Relaxed structures: Co(0001) on ZrSiO4(100) (zircon structure)

The metal film is strained to fit the substrate, and the learned potential PET-MAD placed it. DFT then relaxed the substrate's upper half and the film's two nearest planes, with the rest of the film rigid.

The substrate's slab alone (48 O, 12 Si and 12 Zr atoms), relaxed in r2SCAN+rVV10:
72
Lattice="5.9825 6.6074 0 -5.9825 6.6074 0 0 0 27.5464" pbc="T T F"
O -2.5 4.954 5.5
O 3.483 4.954 5.5
O -3.484 8.258 5.501
O 2.499 8.258 5.501
O -1.14 2.841 6.546
O 1.14 3.763 6.546
O -4.841 6.144 6.547
O 1.141 6.144 6.547
O -1.139 7.068 6.547
O 4.843 7.068 6.547
O -1.14 9.449 6.546
O 1.14 10.371 6.546
Si -3.704 4.953 6.563
Si 2.278 4.953 6.563
Si -2.278 8.258 6.563
Si 3.704 8.258 6.563
Zr 0.819 1.65 6.723
Zr -0.82 4.954 6.722
Zr 0.819 8.258 6.723
Zr -0.82 11.561 6.722
O -2.721 4.954 7.909
O 3.261 4.954 7.909
O -3.259 8.259 7.91
O 2.723 8.258 7.91
O 0.336 1.653 8.768
O -0.337 4.955 8.768
O 0.336 8.26 8.768
O -0.337 11.562 8.768
Si -0.748 1.652 9.986
O -1.819 2.87 9.986
O 1.818 3.737 9.986
Zr -2.243 4.955 9.986
Si 0.748 4.956 9.986
Zr 3.739 4.955 9.986
O -4.164 6.174 9.986
O 1.818 6.174 9.986
O -1.819 7.041 9.986
O 4.164 7.041 9.986
Zr -3.739 8.259 9.986
Si -0.748 8.259 9.986
Zr 2.243 8.259 9.986
O -1.819 9.478 9.986
O 1.818 10.345 9.986
Si 0.748 11.563 9.986
O 0.337 1.652 11.204
O -0.338 4.956 11.204
O 0.337 8.259 11.204
O -0.338 11.563 11.204
O -2.723 4.956 12.06
O 3.259 4.956 12.06
O -3.259 8.259 12.06
O 2.724 8.259 12.06
Zr 0.819 1.65 13.249
Zr -0.818 4.953 13.25
Zr 0.819 8.257 13.249
Zr -0.818 11.56 13.25
O -1.14 2.841 13.423
O 1.139 3.764 13.422
Si -3.704 4.953 13.407
Si 2.279 4.953 13.407
O -4.841 6.144 13.424
O 1.141 6.144 13.424
O -1.14 7.067 13.425
O 4.842 7.067 13.425
Si -2.278 8.258 13.406
Si 3.704 8.258 13.406
O -1.14 9.448 13.423
O 1.139 10.371 13.422
O -2.498 4.951 14.47
O 3.484 4.95 14.47
O -3.484 8.257 14.469
O 2.499 8.257 14.469

The strained film alone (60 Co atoms), relaxed in r2SCAN+rVV10:
60
Lattice="5.9825 6.6074 0 -5.9825 6.6074 0 0 0 27.5464" pbc="T T F"
Co -2.587 3.053 16.79
Co -0.194 3.053 16.79
Co 2.199 3.053 16.79
Co -3.783 5.255 16.79
Co -1.39 5.255 16.79
Co 1.003 5.255 16.79
Co 3.395 5.255 16.79
Co -4.98 7.458 16.79
Co -2.587 7.458 16.79
Co -0.194 7.458 16.79
Co 2.199 7.458 16.79
Co 4.592 7.458 16.79
Co -1.39 9.66 16.79
Co 1.002 9.66 16.79
Co -0.194 11.863 16.79
Co -1.391 2.261 18.715
Co 1.002 2.261 18.715
Co -2.588 4.464 18.715
Co -0.195 4.464 18.715
Co 2.198 4.464 18.715
Co -3.784 6.666 18.715
Co -1.391 6.666 18.715
Co 1.002 6.666 18.715
Co 3.395 6.666 18.715
Co 5.788 6.666 18.715
Co -2.588 8.869 18.715
Co -0.195 8.869 18.715
Co 2.198 8.869 18.715
Co -1.391 11.071 18.715
Co 1.002 11.071 18.715
Co -2.589 3.055 20.754
Co -0.196 3.055 20.754
Co 2.197 3.055 20.754
Co -3.786 5.257 20.754
Co -1.393 5.257 20.754
Co 1 5.257 20.754
Co 3.393 5.257 20.754
Co -4.982 7.46 20.754
Co -2.589 7.46 20.754
Co -0.196 7.46 20.754
Co 2.197 7.46 20.754
Co 4.59 7.46 20.754
Co -1.393 9.662 20.754
Co 1 9.662 20.754
Co -0.196 11.865 20.754
Co -1.393 2.321 22.758
Co 1 2.32 22.758
Co -2.589 4.523 22.758
Co -0.196 4.523 22.758
Co 2.197 4.523 22.758
Co -3.786 6.725 22.758
Co -1.393 6.725 22.758
Co 1 6.725 22.758
Co 3.393 6.725 22.758
Co 5.786 6.725 22.758
Co -2.589 8.928 22.758
Co -0.196 8.928 22.758
Co 2.197 8.928 22.758
Co -1.393 11.13 22.758
Co 1 11.13 22.758
